Relaxed structures from a DFT study of these cases:
- C on Si's site with added H near the interface of SiO2 on Si(001)
- C on Si's site near the interface of SiO2 on Si(001)

They can include metastable forms and reference structures, such as a clean host or a free molecule. Learned potentials proposed many of the starting structures, and made any amorphous part.

A periodic cell (CH7O86Si165, charge +1), relaxed in r2SCAN:
259
Lattice="12.1738 0 0 0 12.1738 0 -0.3008 0.1299 29.8115" pbc="T T T"
O 0.982 8.331 0.009
O 5.99 6.072 0.11
Si 9.373 11.258 0.103
O 3.826 1.39 0.226
Si 2.478 8.954 0.407
Si 2.274 0.929 0.544
O 10.426 10.094 0.477
Si 4.501 5.554 0.642
Si 11.74 7.682 0.632
Si 7.129 10.57 0.627
Si 5.307 1.923 0.705
Si 11.919 3.91 0.738
Si 7.479 6.618 0.675
Si 9.572 3.284 0.897
O 9.888 0.305 1.02
Si 2.337 10.985 1.687
Si 3.532 7.341 1.827
Si 6.128 0.079 1.932
Si 7.219 8.593 1.934
Si 10.917 9.438 1.921
Si 1.124 2.435 1.958
Si 8.424 4.963 2.043
Si 12.11 5.872 1.986
Si 4.835 3.738 2.077
Si 9.67 1.395 2.224
Si 5.341 8.009 3.244
Si 0.526 10.419 3.165
Si 4.188 11.559 3.155
Si 2.93 3.14 3.32
Si 1.775 6.641 3.26
Si 9.053 9.099 3.338
Si 7.815 0.688 3.446
Si 6.654 4.282 3.422
Si 10.257 5.556 3.393
Si 11.588 1.785 3.46
Si 1.133 8.548 4.543
Si 3.554 1.22 4.569
Si 4.767 9.799 4.638
Si 10.877 3.682 4.707
Si 2.37 4.918 4.726
Si 6.003 6.18 4.65
Si 8.454 10.964 4.686
Si -0.039 12.108 4.728
Si 7.21 2.477 4.804
Si 9.658 7.343 4.766
Si 1.787 0.609 6.024
Si 5.336 1.823 6.036
Si 4.207 5.529 6.042
Si 11.53 7.969 6.022
Si 2.939 9.152 5.973
Si 6.609 10.356 6.03
Si 9.063 3.079 6.1
Si 0.526 4.308 6.054
Si 7.808 6.735 6.073
Si 10.275 11.564 6.062
Si 9.687 1.242 7.418
Si 1.146 2.455 7.375
Si 4.78 3.676 7.384
Si 8.422 4.91 7.443
Si -0.07 6.136 7.401
Si 3.57 7.351 7.384
Si 7.217 8.546 7.44
Si 10.881 9.75 7.422
Si 2.362 10.959 7.38
Si 5.986 12.176 7.396
Si 7.834 0.625 8.73
Si 2.963 3.074 8.739
Si 11.509 1.887 8.778
Si 6.578 4.282 8.785
Si 10.276 5.527 8.769
Si 1.757 6.729 8.755
Si 5.385 7.926 8.787
Si 9.066 9.127 8.801
Si 0.532 10.389 8.751
Si 4.167 11.537 8.767
Si -0.085 0.043 10.105
Si 3.572 1.235 10.079
Si 7.256 2.454 10.094
Si 2.382 4.895 10.11
Si 1.114 8.552 10.097
Si 8.43 10.984 10.105
Si 10.925 3.736 10.162
Si 5.95 6.098 10.187
Si 9.664 7.288 10.186
Si 4.761 9.724 10.16
Si 1.749 0.638 11.447
Si 5.428 1.804 11.413
Si 9.066 3.106 11.467
Si 0.614 4.367 11.54
Si 7.807 6.674 11.522
Si 11.524 7.91 11.516
Si 2.909 9.082 11.499
Si 6.601 10.374 11.466
Si 10.252 11.617 11.453
Si 4.103 5.508 11.593
Si 9.67 1.289 12.807
Si 1.156 2.465 12.836
Si 4.88 3.611 12.797
Si 7.119 8.52 12.798
Si 10.801 9.756 12.769
Si 2.318 10.957 12.761
Si 6.009 12.204 12.832
Si 8.487 4.875 12.916
Si 0.189 6.215 12.99
Si 3.287 7.282 13.022
Si 3.127 2.751 14.099
Si 8.947 9.166 14.121
Si 0.495 10.289 14.069
Si 4.139 11.537 14.119
Si 7.843 0.721 14.173
Si 11.487 1.895 14.184
Si 10.428 5.536 14.177
C 1.699 6.799 14.176
Si 5.269 7.95 14.178
Si 6.604 4.218 14.295
H 2.986 4.298 14.697
Si 1.149 8.351 15.337
Si 9.688 7.369 15.432
Si -0.11 12.154 15.382
Si 2.246 5.487 15.484
Si 5.95 6.157 15.495
Si 8.383 11.035 15.454
Si 10.887 3.7 15.605
Si 4.781 9.785 15.572
Si 3.598 1.049 15.689
Si 7.156 2.369 15.751
Si 7.916 6.579 16.676
Si 10.329 11.37 16.704
Si 0.649 4.33 16.813
Si 11.341 8.359 16.765
Si 2.813 9.272 16.752
Si 6.459 10.92 16.796
Si 1.726 12.222 16.792
Si 8.874 3.543 16.894
Si 4.154 5.741 16.933
Si 5.565 1.035 17.024
O 8.254 5.044 17.134
O 10.933 9.897 17.076
O 2.137 10.691 17.174
H 4.23 4.349 17.471
O 0.427 5.668 17.694
O 1.239 3.222 17.85
O 7.821 7.61 17.932
H 10.109 12.153 17.948
O 1.321 0.666 18.241
O 3.028 8.46 18.173
O 6.905 10.161 18.191
O 11.445 7.822 18.303
O 9.255 3.118 18.426
Si 4.112 7.355 18.685
Si 7.025 8.679 18.843
Si 1.625 2.083 18.946
Si 11.707 6.34 18.86
O 10.321 5.533 18.97
O 5.515 8.112 18.971
Si 4.623 1.337 19.218
O 3.221 2.19 19.219
Si 9.639 4.201 19.587
O 4.325 12.011 19.799
O 3.694 6.748 20.148
O 5.637 2.132 20.194
O 0.387 6.344 20.204
O 7.84 8.815 20.224
O 0.753 2.126 20.305
O 8.347 4.668 20.398
O 10.739 3.507 20.502
H 2.123 11.033 20.597
O 6.04 5.741 20.796
O 10.605 0.93 21.075
O 8.017 1.495 21.074
Si 11.536 2.269 21.131
H 2.388 8.005 21.117
O 8.742 11.165 21.084
Si 3.455 11.406 21.063
Si 4.688 6.385 21.409
Si 6.566 2.04 21.52
Si 7.245 4.948 21.524
Si 8.129 9.733 21.534
Si 9.139 0.461 21.616
Si 0.521 6.967 21.689
O 4.192 10.115 21.696
O 1.685 8.08 21.77
O 6.722 3.534 22.119
O 11.294 7.663 22.067
O 3.357 0.388 22.194
O 5.069 7.732 22.2
O 3.985 5.274 22.338
O 6.717 9.875 22.295
O 9.191 9.077 22.538
O 5.877 1.083 22.638
Si 5.242 9.291 22.597
O 11.8 2.688 22.67
O 0.789 5.7 22.655
O 7.772 5.858 22.754
O 9.07 0.514 23.232
Si 4.349 1.155 23.211
O 3.919 2.706 23.163
O 9.972 4.597 23.183
Si 10.377 8.259 23.243
Si 3.876 4.248 23.592
Si 11.006 3.525 23.817
Si 8.949 5.662 23.854
O 9.715 7.057 24.113
Si 1.078 5.313 24.189
O 11.29 9.157 24.239
O 5.005 9.454 24.197
O 2.453 4.498 24.3
O 11.324 0.246 24.452
Si 9.868 0.93 24.567
O 4.256 0.466 24.679
O 10.101 2.522 24.697
O -0.096 4.325 24.724
O 5.048 4.531 24.679
O 1.144 6.668 25.048
O 1.714 12 24.966
O 4.812 7.071 25.122
O 8.381 5.107 25.252
Si 5.448 8.52 25.453
O 7.075 8.501 25.606
Si 0.237 12.168 25.608
Si 3.103 0.112 25.764
O 9.077 0.447 25.87
Si 4.949 5.64 25.857
Si 11.19 9.39 25.85
O 9.598 9.435 26.113
O -0.234 10.766 26.307
Si 1.129 7.387 26.494
O 2.273 8.532 26.506
O 0.328 1.33 26.564
Si 8.079 9.275 26.626
O 2.925 1.406 26.733
Si 7.752 5.088 26.735
O 6.285 5.765 26.746
O 11.876 8.149 26.652
O 3.33 11.016 26.732
O 3.679 5.276 26.766
O 7.464 10.764 26.812
O 4.833 8.982 26.883
O 7.459 3.572 27.192
Si 8.293 12.107 27.167
Si 3.337 9.489 27.258
Si 1.571 1.94 27.456
O 1.76 3.561 27.613
O 1.393 6.222 27.61
O 7.285 1.05 27.737
O 8.742 5.894 27.74
Si 2.486 5.018 27.815
O 8.169 8.486 28.034
Si 7.294 2.523 28.4
O 9.335 11.745 28.353
Si 8.747 7.16 28.785
O 3.032 9.391 28.848
O 1.284 1.224 28.886
H -0.15 4.275 29.141
O 5.905 2.606 29.247
H 6.029 10.484 29.203
O 8.571 2.797 29.349
O 3.176 5.153 29.279
O 10.277 7.427 29.321

A periodic cell (CH7O86Si165, charge +1), relaxed in r2SCAN:
259
Lattice="12.1738 0 0 0 12.1738 0 -0.3008 0.1299 29.8115" pbc="T T T"
O 0.973 8.324 0.012
O 5.981 6.067 0.114
Si 9.364 11.252 0.109
O 3.816 1.386 0.228
Si 2.469 8.946 0.409
Si 2.265 0.923 0.547
O 10.418 10.088 0.482
Si 4.493 5.548 0.647
Si 11.732 7.677 0.638
Si 7.119 10.565 0.631
Si 5.297 1.917 0.708
Si 11.911 3.906 0.741
Si 7.469 6.613 0.68
Si 9.563 3.28 0.9
O 9.881 0.3 1.023
Si 2.328 10.979 1.688
Si 3.522 7.335 1.832
Si 6.118 0.074 1.934
Si 7.209 8.589 1.938
Si 10.908 9.433 1.927
Si 1.115 2.43 1.961
Si 8.415 4.959 2.047
Si 12.101 5.867 1.992
Si 4.826 3.732 2.081
Si 9.662 1.391 2.227
Si 5.33 8.006 3.247
Si 0.515 10.417 3.169
Si 4.177 11.556 3.157
Si 2.92 3.137 3.324
Si 1.765 6.639 3.265
Si 9.042 9.095 3.341
Si 7.806 0.685 3.446
Si 6.644 4.278 3.426
Si 10.247 5.551 3.397
Si 11.579 1.782 3.463
Si 1.122 8.547 4.549
Si 3.544 1.216 4.573
Si 4.755 9.798 4.64
Si 10.867 3.677 4.711
Si 2.359 4.915 4.73
Si 5.991 6.176 4.652
Si 8.442 10.961 4.687
Si 12.123 12.106 4.733
Si 7.2 2.473 4.806
Si 9.648 7.341 4.769
Si 1.776 0.607 6.028
Si 5.326 1.82 6.039
Si 4.196 5.526 6.045
Si 11.518 7.97 6.027
Si 2.928 9.153 5.978
Si 6.597 10.358 6.031
Si 9.052 3.074 6.102
Si 0.515 4.305 6.059
Si 7.796 6.733 6.073
Si 10.26 11.561 6.066
Si 9.666 1.235 7.423
Si 1.136 2.453 7.379
Si 4.77 3.673 7.386
Si 8.408 4.907 7.439
Si 12.091 6.136 7.403
Si 3.56 7.351 7.385
Si 7.207 8.549 7.436
Si 10.871 9.752 7.429
Si 2.351 10.961 7.388
Si 5.972 12.175 7.403
Si 7.811 0.63 8.746
Si 2.956 3.069 8.742
Si 11.494 1.876 8.772
Si 6.568 4.281 8.786
Si 10.258 5.524 8.764
Si 1.746 6.726 8.756
Si 5.378 7.931 8.782
Si 9.05 9.131 8.802
Si 0.521 10.395 8.76
Si 4.154 11.544 8.779
Si -0.087 0.051 10.121
Si 3.562 1.238 10.099
Si 7.221 2.458 10.114
Si 10.899 3.722 10.144
Si 2.374 4.892 10.107
Si 1.105 8.552 10.098
Si 8.415 10.985 10.113
Si 5.944 6.104 10.177
Si 9.645 7.289 10.179
Si 4.752 9.723 10.159
Si 1.738 0.661 11.476
Si 5.391 1.846 11.456
Si 9.048 3.102 11.464
Si 0.594 4.315 11.503
Si 7.793 6.678 11.525
Si 11.51 7.896 11.505
Si 2.904 9.076 11.5
Si 6.582 10.385 11.476
Si 10.242 11.622 11.455
Si 4.109 5.507 11.579
Si 9.664 1.294 12.813
Si 7.097 8.526 12.805
Si 10.787 9.747 12.756
Si 2.329 10.957 12.753
Si 5.999 12.226 12.839
Si 1.192 2.49 12.876
Si 4.814 3.644 12.856
Si 8.47 4.87 12.913
Si 0.166 6.152 12.928
Si 3.264 7.255 13.003
Si 0.501 10.271 14.043
C 1.682 6.677 14.123
Si 8.935 9.174 14.121
Si 4.114 11.62 14.129
Si 7.838 0.733 14.186
Si 11.49 1.906 14.174
Si 10.426 5.5 14.154
Si 5.245 7.929 14.19
Si 3.014 3.118 14.273
Si 6.588 4.239 14.294
Si 0.979 8.181 15.168
Si 2.311 5.181 15.327
Si 9.676 7.344 15.385
Si -0.096 12.151 15.363
Si 5.94 6.158 15.534
Si 4.89 9.864 15.51
Si 8.414 11.052 15.471
Si 10.893 3.696 15.625
Si 3.573 1.167 15.65
Si 7.146 2.392 15.755
H 2.323 8.436 15.98
Si 7.927 6.582 16.672
Si 10.374 11.351 16.703
Si 1.747 0.102 16.757
Si 0.679 4.333 16.811
Si 11.301 8.303 16.765
Si 6.503 10.968 16.824
Si 8.872 3.55 16.898
Si 4.098 5.682 16.894
Si 3.126 9.473 16.944
Si 5.538 1.068 17.018
O 10.98 9.863 17.025
O 2.127 10.699 17.122
O 8.264 5.057 17.156
H 4.299 4.346 17.533
O 0.459 5.682 17.682
O 1.21 3.224 17.889
O 7.92 7.666 17.892
H 10.172 12.094 17.974
O 1.335 0.66 18.23
O 6.859 10.151 18.213
O 11.43 7.795 18.303
O 3.158 8.552 18.271
O 9.242 3.105 18.43
Si 4.154 7.293 18.678
Si 7.062 8.66 18.83
Si 11.729 6.312 18.858
O 5.596 7.984 18.934
Si 1.621 2.075 18.957
O 10.352 5.493 18.972
Si 4.618 1.337 19.223
O 3.216 2.188 19.236
Si 9.65 4.174 19.593
O 4.313 11.999 19.782
O 3.718 6.711 20.142
O 5.63 2.113 20.215
O 0.407 6.341 20.202
O 7.857 8.799 20.221
O 0.758 2.08 20.323
O 8.371 4.661 20.413
O 10.743 3.467 20.505
H 2.127 11.016 20.605
O 6.054 5.709 20.812
O 10.608 0.897 21.091
O 8.017 1.465 21.071
Si 11.54 2.235 21.143
H 2.411 7.98 21.127
O 8.75 11.139 21.093
Si 3.463 11.393 21.061
Si 4.701 6.355 21.415
Si 6.573 2.018 21.53
Si 7.265 4.926 21.538
Si 8.139 9.707 21.539
Si 9.14 0.437 21.625
Si 0.536 6.949 21.693
O 4.209 10.099 21.679
O 1.711 8.053 21.781
O 6.747 3.509 22.131
O 11.315 7.655 22.073
O 3.371 0.369 22.194
O 5.07 7.713 22.194
O 3.988 5.252 22.345
O 6.725 9.845 22.297
O 9.198 9.047 22.542
Si 5.246 9.271 22.593
O 5.886 1.065 22.654
O 11.803 2.662 22.681
O 0.792 5.678 22.655
O 7.781 5.842 22.768
O 9.061 0.499 23.24
Si 4.356 1.137 23.22
O 3.923 2.688 23.172
O 9.977 4.577 23.187
Si 10.391 8.241 23.249
Si 3.879 4.23 23.601
Si 11.009 3.504 23.824
Si 8.961 5.645 23.865
O 9.736 7.036 24.118
Si 1.079 5.296 24.193
O 11.294 9.148 24.244
O 5 9.437 24.191
O 2.455 4.482 24.307
O 11.316 0.227 24.459
Si 9.862 0.915 24.575
O 4.254 0.447 24.685
O 10.1 2.506 24.704
O -0.092 4.306 24.729
O 5.05 4.515 24.686
O 1.139 6.654 25.047
O 1.709 11.987 24.968
O 4.811 7.057 25.122
O 8.393 5.094 25.264
Si 5.444 8.508 25.451
O 7.071 8.494 25.602
Si 0.233 12.155 25.613
Si 3.097 12.273 25.769
O 9.067 0.437 25.877
Si 4.951 5.629 25.862
Si 11.187 9.379 25.856
O 9.594 9.425 26.113
O -0.236 10.753 26.316
Si 1.125 7.373 26.493
O 2.269 8.519 26.503
O 0.324 1.32 26.565
Si 8.075 9.264 26.626
O 2.921 1.394 26.736
Si 7.753 5.076 26.743
O 6.289 5.758 26.746
O 11.872 8.135 26.654
O 3.322 11.003 26.737
O 3.681 5.265 26.772
O 7.459 10.752 26.816
O 4.827 8.971 26.879
O 7.452 3.559 27.194
Si 8.284 12.097 27.174
Si 3.331 9.475 27.259
Si 1.566 1.93 27.458
O 1.759 3.551 27.614
O 1.391 6.209 27.608
O 7.276 1.039 27.744
Si 2.484 5.007 27.818
O 8.74 5.878 27.753
O 8.163 8.471 28.031
Si 7.285 2.513 28.405
O 9.328 11.736 28.358
Si 8.74 7.15 28.792
O 3.025 9.376 28.849
O 1.276 1.216 28.888
H -0.157 4.273 29.145
O 5.895 2.6 29.249
H 6.023 10.479 29.205
O 3.169 5.146 29.283
O 10.27 7.422 29.326
O 8.562 2.79 29.353

A periodic cell (CH7O86Si165, charge +1), relaxed in r2SCAN:
259
Lattice="12.1738 0 0 0 12.1738 0 -0.3008 0.1299 29.8115" pbc="T T T"
O 0.978 8.332 0.007
O 5.988 6.072 0.113
Si 9.377 11.254 0.107
O 3.829 1.389 0.223
Si 2.475 8.952 0.406
Si 2.278 0.926 0.541
O 10.436 10.094 0.479
Si 4.498 5.553 0.64
Si 11.738 7.68 0.629
Si 7.132 10.569 0.63
Si 5.307 1.924 0.704
Si 11.926 3.911 0.731
Si 7.477 6.62 0.674
Si 9.578 3.287 0.892
O 9.892 0.305 1.019
Si 2.341 10.984 1.687
Si 3.535 7.343 1.826
Si 6.133 0.082 1.929
Si 7.223 8.594 1.936
Si 10.923 9.437 1.923
Si 1.132 2.436 1.951
Si 8.433 4.968 2.037
Si 12.119 5.872 1.979
Si 4.838 3.739 2.076
Si 9.678 1.399 2.22
Si 5.344 8.013 3.242
Si 0.531 10.422 3.167
Si 4.193 11.563 3.152
Si 2.935 3.142 3.318
Si 1.78 6.645 3.258
Si 9.059 9.105 3.335
Si 7.822 0.696 3.439
Si 6.662 4.289 3.413
Si 10.268 5.559 3.385
Si 11.6 1.784 3.451
Si 1.142 8.553 4.543
Si 3.559 1.222 4.567
Si 6.013 6.184 4.644
Si 4.777 9.807 4.634
Si 10.897 3.684 4.693
Si 2.38 4.921 4.722
Si 8.467 10.975 4.679
Si -0.033 12.114 4.729
Si 7.223 2.489 4.795
Si 9.675 7.35 4.756
Si 1.792 0.615 6.026
Si 5.344 1.842 6.021
Si 0.539 4.31 6.049
Si 4.218 5.532 6.036
Si 11.54 7.978 6.022
Si 2.948 9.164 5.971
Si 6.623 10.373 6.018
Si 9.089 3.078 6.08
Si 7.827 6.739 6.057
Si 10.281 11.574 6.067
Si 9.696 1.254 7.423
Si 1.154 2.461 7.378
Si 4.783 3.681 7.385
Si 8.463 4.912 7.412
Si -0.057 6.14 7.391
Si 3.584 7.36 7.37
Si 7.251 8.563 7.413
Si 10.895 9.76 7.425
Si 2.367 10.966 7.385
Si 6.012 12.204 7.375
Si 7.839 0.648 8.739
Si 6.628 4.26 8.736
Si 1.772 6.735 8.742
Si 5.415 7.946 8.745
Si 4.183 11.6 8.734
Si 11.519 1.892 8.784
Si 2.964 3.082 8.752
Si 10.297 5.526 8.764
Si 9.082 9.136 8.805
Si 0.539 10.399 8.768
Si -0.067 0.059 10.126
Si 3.568 1.249 10.108
Si 7.244 2.466 10.12
Si 2.366 4.912 10.113
Si 6.058 6.109 10.088
Si 1.121 8.539 10.096
Si 4.846 9.79 10.079
Si 8.459 11.006 10.101
Si 10.937 3.741 10.166
Si 9.709 7.295 10.179
Si 2.953 9.213 11.388
Si 1.745 0.659 11.493
Si 5.399 1.856 11.457
Si 9.073 3.107 11.472
Si 4.225 5.444 11.459
Si 7.853 6.675 11.509
Si 6.629 10.42 11.466
Si 10.268 11.631 11.466
Si 0.607 4.355 11.573
Si 11.547 7.897 11.557
Si 3.958 7.482 12.522
Si 6.002 0.062 12.842
Si 9.671 1.296 12.825
Si 7.232 8.563 12.757
Si 10.837 9.768 12.773
Si 2.329 10.968 12.8
Si 1.182 2.485 12.893
Si 4.808 3.639 12.877
Si 8.455 4.86 12.923
Si 0.089 6.151 13.057
H 2.288 6.994 13.823
Si 9.003 9.192 14.146
Si 0.515 10.219 14.111
Si 4.131 11.606 14.142
Si 7.833 0.739 14.183
Si 11.488 1.884 14.203
Si 10.349 5.488 14.216
Si 5.435 8.014 14.207
Si 2.983 3.126 14.292
Si 6.581 4.227 14.294
C 1.429 6.621 14.428
Si -0.109 12.116 15.385
Si 2.25 5.123 15.45
Si 5.927 6.147 15.507
Si 9.67 7.363 15.452
Si 1.042 8.272 15.471
Si 4.747 9.816 15.55
Si 8.36 11.053 15.469
Si 3.546 1.157 15.646
Si 10.863 3.666 15.655
Si 7.119 2.377 15.762
Si 7.892 6.578 16.684
Si 10.306 11.388 16.72
Si 2.786 9.238 16.75
Si 6.417 10.929 16.802
Si 1.741 12.232 16.78
Si 8.838 3.534 16.913
Si 0.618 4.301 16.897
Si 4.104 5.663 16.902
Si 11.262 8.374 16.862
Si 5.503 1.05 17.012
O 8.238 5.047 17.146
O 2.176 10.696 17.144
O 10.83 9.906 17.17
H 4.412 4.322 17.488
O 0.356 5.705 17.667
O 7.825 7.626 17.927
H 10.093 12.232 17.925
O 1.104 3.238 18.03
O 1.318 0.655 18.235
O 3.03 8.44 18.172
O 6.845 10.152 18.193
O 9.189 3.09 18.446
O 11.338 7.812 18.392
Si 4.091 7.296 18.655
Si 6.99 8.666 18.835
Si 11.661 6.316 18.883
O 5.501 8.047 18.939
Si 1.59 2.044 19.009
O 10.295 5.478 19.007
Si 4.598 1.337 19.224
O 3.19 2.181 19.247
Si 9.62 4.142 19.616
O 4.313 12.006 19.801
O 3.682 6.699 20.128
O 5.619 2.126 20.199
O 0.373 6.3 20.208
O 7.79 8.805 20.224
O 0.753 1.998 20.39
O 10.742 3.424 20.487
O 8.349 4.613 20.456
H 2.114 11.007 20.584
O 6.034 5.716 20.806
O 10.575 0.872 21.122
O 7.997 1.49 21.095
H 2.379 7.958 21.093
O 8.682 11.15 21.099
Si 3.442 11.388 21.056
Si 11.519 2.2 21.166
Si 4.668 6.352 21.398
Si 6.539 2.027 21.53
Si 8.097 9.706 21.54
Si 9.097 0.435 21.642
Si 7.226 4.92 21.551
Si 0.515 6.93 21.688
O 4.187 10.1 21.686
O 1.692 8.031 21.763
O 6.684 3.514 22.149
O 11.297 7.643 22.069
O 3.329 0.36 22.196
O 5.03 7.705 22.191
O 3.966 5.244 22.335
O 6.701 9.825 22.331
O 9.188 9.054 22.516
O 5.849 1.056 22.636
Si 5.213 9.26 22.597
O 11.77 2.656 22.697
O 0.77 5.668 22.662
O 7.749 5.84 22.776
Si 4.323 1.13 23.209
O 3.892 2.681 23.169
O 9.963 4.589 23.186
Si 10.372 8.245 23.233
O 9.023 0.489 23.259
Si 3.858 4.225 23.592
Si 10.982 3.51 23.831
Si 8.941 5.653 23.86
O 9.706 7.05 24.11
Si 1.061 5.289 24.197
O 11.277 9.149 24.233
O 4.963 9.426 24.196
O 2.439 4.479 24.31
O 11.294 0.243 24.464
Si 9.835 0.922 24.579
O 4.236 0.442 24.678
O 10.062 2.516 24.707
O -0.113 4.304 24.739
O 5.032 4.507 24.679
O 1.689 11.993 24.966
O 1.126 6.649 25.051
O 4.804 7.048 25.127
O 8.387 5.099 25.264
Si 5.427 8.503 25.451
O 7.055 8.496 25.601
Si 0.214 12.161 25.612
Si 11.173 9.38 25.843
Si 3.08 12.273 25.761
O 9.053 0.445 25.888
Si 4.941 5.616 25.858
O 9.58 9.428 26.103
O -0.253 10.755 26.307
Si 1.11 7.373 26.492
O 2.254 8.518 26.508
O 0.31 1.32 26.572
O 11.857 8.137 26.648
Si 8.064 9.264 26.619
O 2.909 1.395 26.729
Si 7.748 5.071 26.74
O 6.278 5.738 26.747
O 3.306 11.003 26.731
O 3.671 5.259 26.771
O 7.448 10.751 26.824
O 4.815 8.968 26.881
O 7.463 3.549 27.187
Si 8.276 12.094 27.181
Si 3.321 9.477 27.254
Si 1.558 1.93 27.456
O 1.751 3.55 27.621
O 1.381 6.211 27.613
O 7.271 1.032 27.767
Si 2.476 5.009 27.818
O 8.732 5.874 27.755
O 8.162 8.469 28.024
Si 7.293 2.514 28.405
O 9.33 11.732 28.355
Si 8.743 7.151 28.784
O 3.026 9.385 28.847
O 1.281 1.213 28.888
H -0.145 4.277 29.135
H 6.034 10.482 29.206
O 5.904 2.617 29.252
O 3.167 5.152 29.282
O 10.272 7.424 29.322
O 8.571 2.794 29.351
